Relaxed point defects in ZnCdS2 (R32)

Each is one defect in a periodic cell, named by the atoms that it adds and removes. Nearby atoms may have rearranged, and its site needn't be the most stable one. Unless it was free, the lattice is the bulk crystal's, which may come from another functional.

Cd in place of one S atom (Cd13S23Zn12, charge -2), relaxed in r2SCAN+rVV10:
48
Lattice="0 0 -11.7934 -9.8214 5.6704 -3.9311 9.8214 5.6704 -3.9311" pbc="T T T"
S 2.331 8.659 -17.789
Zn 1.254 7.751 -15.878
S 2.35 5.643 -15.702
Zn -2.441 5.67 -15.672
Zn 7.568 5.659 -15.681
S -1.079 7.598 -15.741
Cd -7.088 5.688 -14.105
S 1.41 9.059 -13.888
S -3.681 5.096 -13.767
S 6.319 5.065 -13.75
Cd 3.753 4.758 -13.731
Cd -1.129 9.172 -13.738
S 2.339 2.642 -13.567
Cd -2.359 2.948 -13.594
Zn -3.729 6.397 -11.855
Zn 2.586 8.43 -11.93
Zn 6.168 6.427 -11.791
S 3.846 6.451 -11.827
S -6.039 6.62 -11.834
S -2.623 8.494 -11.805
S -0.952 1.934 -11.708
Zn 1.463 1.97 -11.315
S 1.255 7.83 -10.062
Cd -1.319 3.559 -9.793
S 7.27 5.649 -9.83
Cd -7.224 5.679 -9.835
S -2.712 5.703 -9.765
Cd 2.543 5.691 -9.791
Cd -1.274 7.826 -9.776
S 1.205 3.59 -9.524
Zn 1.598 9.388 -8.257
S -6.007 4.719 -7.872
S 3.892 4.888 -7.806
Zn 6.22 4.948 -7.81
S -0.912 9.414 -7.843
S -2.628 2.858 -7.745
Zn 2.587 2.934 -7.708
Zn -3.718 4.957 -7.696
Cd -9.707 5.721 -6.713
Cd -2.38 8.397 -5.978
Cd 3.761 6.538 -5.858
Cd -1.147 2.12 -5.798
S 1.409 2.285 -5.758
S -3.762 6.25 -5.758
S 6.323 6.277 -5.829
Cd -6.76 5.602 -5.471
S -1.07 3.73 -3.852
Zn 1.264 3.519 -3.716

Cd in place of one S atom (Cd13S23Zn12, charge -4), loosely relaxed in r2SCAN+rVV10:
48
Lattice="0 0 -11.7934 -9.8214 5.6704 -3.9311 9.8214 5.6704 -3.9311" pbc="T T T"
Cd -2.408 8.599 -17.663
S 2.202 8.559 -17.627
Cd 4.443 7.347 -16.343
S -1.173 7.584 -15.691
Zn 1.166 7.718 -15.701
S -3.677 4.944 -14.03
Cd -6.155 4.956 -13.77
S 6.236 5.186 -13.839
Cd 3.632 5.015 -13.749
S 1.194 8.998 -13.675
Cd -1.401 9.02 -13.602
Zn 6.172 6.623 -11.921
S -1.13 1.986 -11.787
Zn 1.177 2.069 -11.825
S -6.064 6.493 -11.786
S 3.823 6.556 -11.771
Zn 2.488 8.512 -11.7
S -2.682 8.266 -11.569
Cd -3.952 3.681 -11.06
Zn -3.857 6.311 -10.716
Cd -1.164 4.317 -10.099
S 1.461 3.385 -9.935
Cd -7.432 5.606 -9.854
S 7.135 5.62 -9.866
S 1.374 7.906 -9.761
Cd 2.639 5.684 -9.658
Cd -1.331 7.027 -9.432
Zn -3.676 5.522 -8.386
Zn 2.6 2.823 -7.951
S -2.656 3.064 -8.045
S -6.077 4.779 -7.895
S -1.123 9.27 -7.928
Zn 5.984 4.634 -7.797
Zn 1.189 9.224 -7.839
S 3.708 4.793 -7.588
Cd -1.324 2.193 -6.086
S 1.257 2.234 -5.989
S 6.379 6.122 -6.018
Cd -6.159 6.359 -5.953
S -3.641 6.381 -5.983
Zn 1.245 3.639 -4.081
S -1.085 3.754 -4.081
Zn -2.528 5.634 -4.08
Zn 7.568 5.621 -4.072
S -7.567 5.664 -3.989
S 2.348 5.699 -4.012
Cd -2.359 2.762 -2.109
S 2.253 2.84 -2.048

Cd in place of one S atom (Cd13S23Zn12, charge +1, atomic moments summing to 0.5 μB), relaxed in r2SCAN+rVV10:
48
Lattice="0 0 -11.7934 -9.8214 5.6704 -3.9311 9.8214 5.6704 -3.9311" pbc="T T T"
Cd -2.483 8.5 -17.64
S -1.019 7.631 -15.774
Zn 1.296 7.747 -15.736
Cd -8.765 5.716 -15.627
Cd -6.094 5.168 -14.367
Cd 3.77 5.009 -13.752
S -3.557 5.094 -13.824
S 1.429 9.054 -13.783
Cd -1.137 9.175 -13.781
S 2.437 2.774 -13.706
S 6.313 5.16 -13.721
S -6.189 6.425 -12.061
Zn 1.159 2.816 -11.869
Zn -3.863 6.409 -11.888
S -2.659 8.424 -11.899
S -1.079 1.977 -11.787
S 3.843 6.588 -11.78
Zn 2.598 8.558 -11.796
Zn 6.169 6.478 -11.729
Cd -7.25 5.678 -9.85
Cd -1.354 7.704 -9.885
S 1.227 7.868 -9.891
Cd -1.405 3.567 -9.798
S -2.871 5.653 -9.849
Cd 2.575 5.718 -9.8
S 7.312 5.671 -9.826
S 1.182 3.58 -9.745
Zn 2.591 2.805 -7.886
S 3.875 4.742 -7.896
Zn 6.202 4.864 -7.91
S -1.156 9.294 -7.885
S -2.682 2.912 -7.751
Zn -3.876 4.933 -7.799
Zn 1.107 8.642 -7.757
S -6.202 4.947 -7.625
Cd -1.152 2.172 -5.87
S 1.413 2.296 -5.904
S 6.299 6.184 -5.916
Cd 3.747 6.307 -5.918
S 2.428 8.541 -5.941
S -3.547 6.213 -5.843
Cd -6.086 6.126 -5.282
Zn 1.303 3.578 -3.926
S -1.008 3.694 -3.86
Zn 7.394 5.644 -3.937
Zn -2.268 5.659 -3.936
S 2.352 5.661 -3.93
Cd -2.466 2.819 -1.997

Cd in place of one S atom (Cd13S23Zn12, charge -1, atomic moments summing to 0.5 μB), relaxed in r2SCAN+rVV10:
48
Lattice="0 0 -11.7934 -9.8214 5.6704 -3.9311 9.8214 5.6704 -3.9311" pbc="T T T"
S 2.363 8.709 -17.774
Zn 1.246 7.792 -15.838
Zn -2.436 5.693 -15.71
S 2.334 5.69 -15.711
Zn 7.567 5.673 -15.693
S -1.08 7.633 -15.721
Cd -6.48 5.607 -14.278
Cd 3.788 4.874 -13.77
S -3.748 5.102 -13.817
S 1.416 9.058 -13.822
S 2.395 2.724 -13.664
S 6.344 5.122 -13.744
Cd -1.137 9.179 -13.706
Cd -2.398 2.914 -13.648
S -0.887 1.909 -11.785
Zn -3.789 6.391 -11.847
S -6.112 6.524 -11.837
S 3.852 6.49 -11.805
Zn 6.185 6.451 -11.77
S -2.658 8.472 -11.795
Zn 2.576 8.452 -11.847
Zn 1.552 2.097 -11.535
S 1.271 7.813 -9.946
Cd -1.293 3.494 -9.828
S -2.733 5.632 -9.813
Cd 2.553 5.636 -9.813
S 7.268 5.663 -9.801
Cd -1.29 7.751 -9.793
Cd -7.266 5.69 -9.733
S 1.27 3.457 -9.63
Zn 1.399 9.274 -8.071
S -1.001 9.365 -7.852
S -2.61 2.878 -7.756
S 3.868 4.844 -7.806
Zn 6.202 4.936 -7.805
Zn 2.594 2.877 -7.737
S -6.074 4.769 -7.698
Zn -3.741 4.958 -7.707
Cd -9.704 5.613 -6.64
Cd 3.723 6.522 -5.894
Cd -2.435 8.426 -5.93
Cd -1.163 2.136 -5.785
S 1.398 2.309 -5.778
S -3.745 6.261 -5.771
S 6.293 6.27 -5.823
Cd -6.872 5.725 -5.37
Zn 1.251 3.585 -3.777
S -1.08 3.76 -3.843

Cd in place of one S atom (Cd13S23Zn12, charge -3, atomic moments summing to 0.5 μB), relaxed in r2SCAN+rVV10:
48
Lattice="0 0 -11.7934 -9.8214 5.6704 -3.9311 9.8214 5.6704 -3.9311" pbc="T T T"
S 2.196 8.602 -17.622
Cd 4.371 7.274 -16.542
S -1.223 7.607 -15.732
Zn 1.122 7.725 -15.718
S -3.661 5.046 -13.994
Cd -6.153 5.015 -13.796
Cd 3.638 5.022 -13.761
S 6.251 5.161 -13.845
S 1.15 8.966 -13.675
Cd -1.454 8.988 -13.61
Zn 6.191 6.546 -11.907
Zn 1.167 2.102 -11.837
S 3.847 6.553 -11.776
S -1.158 2.139 -11.674
S -6.073 6.486 -11.747
Zn 2.474 8.47 -11.736
S -2.716 8.265 -11.533
Cd -4.211 3.586 -11.022
Zn -3.937 6.333 -10.643
S 1.584 3.374 -9.925
Cd -0.965 4.272 -9.856
Cd -7.517 5.589 -9.867
S 7.125 5.611 -9.84
Cd -1.122 7.048 -9.697
S 1.447 7.907 -9.737
Cd 2.736 5.69 -9.624
Zn -3.823 5.174 -8.442
S -2.628 3.014 -8.071
S -1.135 9.294 -8.03
Zn 2.632 2.849 -7.879
S -6.163 4.776 -7.884
Zn 1.169 9.265 -7.841
Zn 6.003 4.686 -7.747
S 3.728 4.83 -7.502
S -3.572 6.29 -6.147
Cd -1.352 2.174 -6.019
S 1.234 2.244 -5.99
S 6.456 6.194 -5.994
Cd -2.39 8.552 -5.983
Cd -6.1 6.391 -5.948
Zn 1.244 3.641 -4.079
S -1.091 3.764 -4.061
Zn -2.54 5.634 -4.126
S -7.571 5.694 -4.011
S 2.328 5.716 -4.007
Zn 7.597 5.698 -4.003
S 2.267 2.848 -2.055
Cd -2.348 2.872 -2.034

Zn in place of one S atom (Cd12S23Zn13, charge -2), loosely relaxed in r2SCAN+rVV10:
48
Lattice="0 0 -11.7934 -9.8214 5.6704 -3.9311 9.8214 5.6704 -3.9311" pbc="T T T"
Cd -2.393 8.605 -17.572
Zn -2.449 5.657 -15.706
S 2.317 5.679 -15.679
S -1.105 7.571 -15.652
Zn 1.215 7.745 -15.673
Cd -6.283 4.926 -13.913
S -3.745 4.96 -13.917
S 6.249 5.189 -13.762
Cd -2.371 2.809 -13.717
Cd 3.698 4.923 -13.675
S 1.279 9.078 -13.713
Cd -1.286 9.051 -13.558
Zn 1.07 1.995 -11.899
Zn -3.838 6.203 -11.889
S -6.196 6.467 -11.936
Zn 6.198 6.653 -11.873
S 3.857 6.621 -11.815
S -1.202 2.004 -11.653
Zn 2.518 8.563 -11.707
S -2.672 8.249 -11.594
S 1.701 3.323 -10.082
Cd -0.704 4.292 -10.077
Zn -3.263 4.902 -9.99
S 1.257 7.867 -9.872
S 7.21 5.628 -9.832
Cd -7.314 5.672 -9.821
Cd 2.601 5.73 -9.806
Cd -1.547 6.926 -9.301
Zn 2.5 2.799 -7.958
S -2.603 3.056 -8.03
Zn 1.067 9.126 -7.951
S -5.958 4.782 -7.906
S -1.237 9.233 -7.923
S 3.792 4.745 -7.799
Zn 6.15 4.71 -7.835
Zn -3.471 5.613 -7.693
Cd -1.285 2.197 -6.062
S 1.298 2.295 -5.961
Cd -6.365 6.297 -6.005
S 6.295 6.167 -5.938
Cd 3.746 6.365 -5.864
S 2.206 8.42 -5.94
S -3.855 6.502 -5.573
S -7.754 5.563 -4.052
Zn 1.174 3.636 -4.009
S -1.157 3.705 -3.992
Zn 7.506 5.636 -3.95
S 2.201 2.839 -2.031

Zn in place of one S atom (Cd12S23Zn13, charge +1, atomic moments summing to 0.5 μB), relaxed in r2SCAN+rVV10:
48
Lattice="0 0 -11.7934 -9.8214 5.6704 -3.9311 9.8214 5.6704 -3.9311" pbc="T T T"
S -1.107 7.613 -15.767
Zn 1.228 7.696 -15.781
S -7.71 5.674 -15.653
Cd -6.231 4.914 -13.751
S -3.645 5.106 -13.841
S 6.269 5.081 -13.799
S 1.371 9.041 -13.828
Cd -1.169 9.23 -13.829
Cd -2.299 2.866 -13.707
S 2.198 2.88 -13.708
Cd 3.7 4.952 -13.74
Zn -3.839 6.778 -12.313
Zn 6.201 6.46 -11.903
Zn 1.077 2.091 -11.763
S -6.039 6.518 -11.783
S 3.878 6.584 -11.825
Zn 2.442 8.421 -11.824
S -2.496 8.472 -11.75
S -1.237 2.068 -11.579
S 7.226 5.671 -9.881
Cd -1.043 7.35 -9.915
S 1.433 3.42 -9.835
Cd -1.034 3.973 -9.788
Cd 2.708 5.643 -9.807
Cd -7.341 5.667 -9.752
S 1.408 7.847 -9.8
Zn -3.194 5.744 -9.653
S -1.218 9.253 -8.089
S -2.574 2.941 -7.961
Zn 1.101 9.241 -7.892
Zn 2.52 2.821 -7.839
S 3.904 4.698 -7.81
Zn 6.217 4.917 -7.846
S -6.242 4.761 -7.662
Zn -3.983 4.651 -7.468
S 2.262 8.431 -5.976
Cd -2.351 8.497 -5.974
Cd -1.227 2.146 -5.91
S 1.325 2.259 -5.887
S 6.323 6.282 -5.945
Cd 3.757 6.354 -5.908
S -3.676 6.257 -5.843
Cd -6.237 6.435 -5.756
S -1.117 3.729 -3.951
Zn -2.385 5.674 -3.961
Zn 7.459 5.657 -3.967
Zn 1.216 3.621 -3.939
S 2.333 5.655 -3.948

Zn in place of one S atom (Cd12S23Zn13, charge -1, atomic moments summing to 0.5 μB), relaxed in r2SCAN+rVV10:
48
Lattice="0 0 -11.7934 -9.8214 5.6704 -3.9311 9.8214 5.6704 -3.9311" pbc="T T T"
S 2.339 5.663 -15.718
S -1.137 7.588 -15.739
Zn 1.193 7.694 -15.747
S -3.776 5.027 -13.965
Cd -6.329 4.909 -13.873
S 6.285 5.094 -13.766
S 1.332 9.027 -13.796
Cd -2.386 2.874 -13.671
S 2.193 2.892 -13.708
Cd 3.718 4.955 -13.71
Cd -1.236 9.109 -13.7
Zn -3.868 6.395 -12.07
S -6.221 6.501 -11.946
Zn 6.239 6.517 -11.866
Zn 1.002 2.085 -11.789
S 3.898 6.602 -11.815
Zn 2.468 8.461 -11.79
S -2.568 8.319 -11.686
S -1.293 2.106 -11.549
S 1.492 3.404 -9.916
Zn -3.383 5.534 -9.899
Cd -0.949 4.251 -9.773
Cd -7.273 5.647 -9.821
S 7.225 5.63 -9.831
Cd 2.689 5.659 -9.809
Cd -1.048 7.052 -9.806
S 1.423 7.871 -9.806
S -1.264 9.218 -8.098
S -2.526 2.942 -7.958
Zn 2.463 2.82 -7.89
Zn 1.033 9.198 -7.924
S 3.87 4.691 -7.797
Zn 6.216 4.763 -7.807
S -6.215 4.78 -7.706
Zn -3.861 4.861 -7.652
S 2.198 8.397 -5.985
Cd -2.373 8.476 -5.977
Cd -1.237 2.146 -5.924
S 1.33 2.264 -5.878
S 6.319 6.224 -5.943
Cd 3.757 6.354 -5.906
S -3.73 6.289 -5.802
Cd -6.278 6.409 -5.799
S -7.822 5.648 -3.962
Zn -2.434 5.643 -3.973
Zn 7.499 5.659 -3.951
Zn 1.205 3.621 -3.943
S -1.126 3.707 -3.92

One Zn vacancy (Cd27S54Zn26, charge -2), relaxed in r2SCAN+rVV10:
107
Lattice="4.9107 -8.5055 11.7934 -9.8214 0 11.7934 -4.9107 -8.5055 -11.7934" pbc="T T T"
S -7.53 -8.54 -5.971
S -3.589 -10.788 -5.886
S -3.619 -6.227 -5.877
Zn -8.642 -9.173 -3.964
Zn -2.409 -11.344 -3.906
Zn -3.708 -4.913 -3.917
S -8.524 -7.897 -2.1
S -3.606 -11.899 -1.978
Cd -10.973 -7.737 -1.976
S -2.599 -5.672 -1.973
Cd -1.22 -3.54 -1.956
Cd -2.452 -14.143 -1.946
Cd -1.247 -7.846 -1.949
Cd -7.27 -5.756 -1.897
Cd -6.231 -11.941 -1.834
S -1.127 -15.063 0.002
Zn -3.782 -10.591 0.047
S -6.013 -10.336 -0.003
S -12.414 -8.51 -0.001
S -2.654 -8.502 0.006
S -6.013 -6.682 0.013
Zn -3.783 -6.412 -0.031
S -1.121 -1.95 0.004
Cd -6.228 -5.07 1.839
Cd -7.271 -11.256 1.91
Cd -1.234 -9.162 1.948
Cd -1.228 -13.476 1.969
S -2.593 -11.329 1.987
Cd -10.973 -9.272 1.978
S -3.606 -5.104 1.989
Cd -2.457 -2.851 1.962
S -8.523 -9.112 2.091
Zn -3.709 -16.247 3.898
Zn -7.296 -14.152 3.91
S -2.648 -14.173 3.938
S -6.016 -12.212 3.917
Zn -3.697 -12.092 3.934
Zn 1.195 -7.746 3.931
S -10.989 -7.61 3.936
S -1.127 -7.623 3.947
Zn -12.232 -5.679 3.945
S -7.584 -5.713 3.905
Zn -2.409 -5.663 3.917
S -1.13 -3.709 3.944
Zn -8.617 -3.645 3.929
Zn 1.184 -3.59 3.932
Zn -8.635 -7.845 3.959
Cd -1.268 -14.885 5.941
S -8.503 -14.726 5.875
S -3.6 -10.789 5.924
Cd -6.168 -10.635 5.87
Cd -12.252 -8.506 5.895
Cd -2.45 -8.512 5.907
S 2.285 -8.508 5.891
Cd -6.137 -6.318 5.853
S -3.581 -6.219 5.907
S -8.511 -2.289 5.862
Cd -1.232 -2.18 5.946
S -7.513 -8.472 5.967
Zn -7.308 -2.832 7.84
Zn -8.631 -13.421 7.86
S -10.949 -13.307 7.855
S -1.117 -13.292 7.888
S -7.552 -11.355 7.861
Zn -2.396 -11.359 7.894
S 2.27 -11.334 7.866
S -10.934 -9.399 7.862
S -1.124 -9.391 7.87
Zn -8.606 -9.271 7.885
Zn 1.206 -9.267 7.862
Zn -3.704 -4.868 7.86
S -6.042 -4.79 7.855
S -2.678 -2.796 7.894
S -6.084 -0.89 7.854
S -7.58 -14.169 9.837
Cd -6.114 -12.073 9.815
S -8.507 -7.947 9.849
S 1.318 -7.936 9.816
Cd -1.241 -7.792 9.821
Cd -7.338 -5.67 9.829
S -2.631 -5.656 9.826
S -8.498 -3.39 9.822
S -3.57 -11.938 9.861
Zn -8.612 -14.982 11.808
Zn -3.707 -10.6 11.794
S -6.042 -10.455 11.773
Zn -7.299 -8.493 11.803
S -2.663 -8.505 11.787
Zn 2.516 -8.508 11.774
S -6.032 -6.541 11.806
Zn -3.697 -6.409 11.802
Zn -8.607 -2.038 11.778
Cd -7.34 -11.353 13.737
S 1.303 -9.064 13.728
S -3.568 -5.074 13.741
S -8.507 -13.626 13.756
S -2.634 -11.358 13.759
Cd -1.251 -9.218 13.757
S -8.496 -9.066 13.766
Cd -6.115 -4.934 13.765
S -7.578 -2.842 13.755
S -6.05 -12.227 15.716
S -1.129 -7.617 15.704
S -7.563 -5.67 15.711
Cd -6.145 -10.656 17.678
Cd -2.425 -8.5 17.686
Cd -6.146 -6.356 17.677
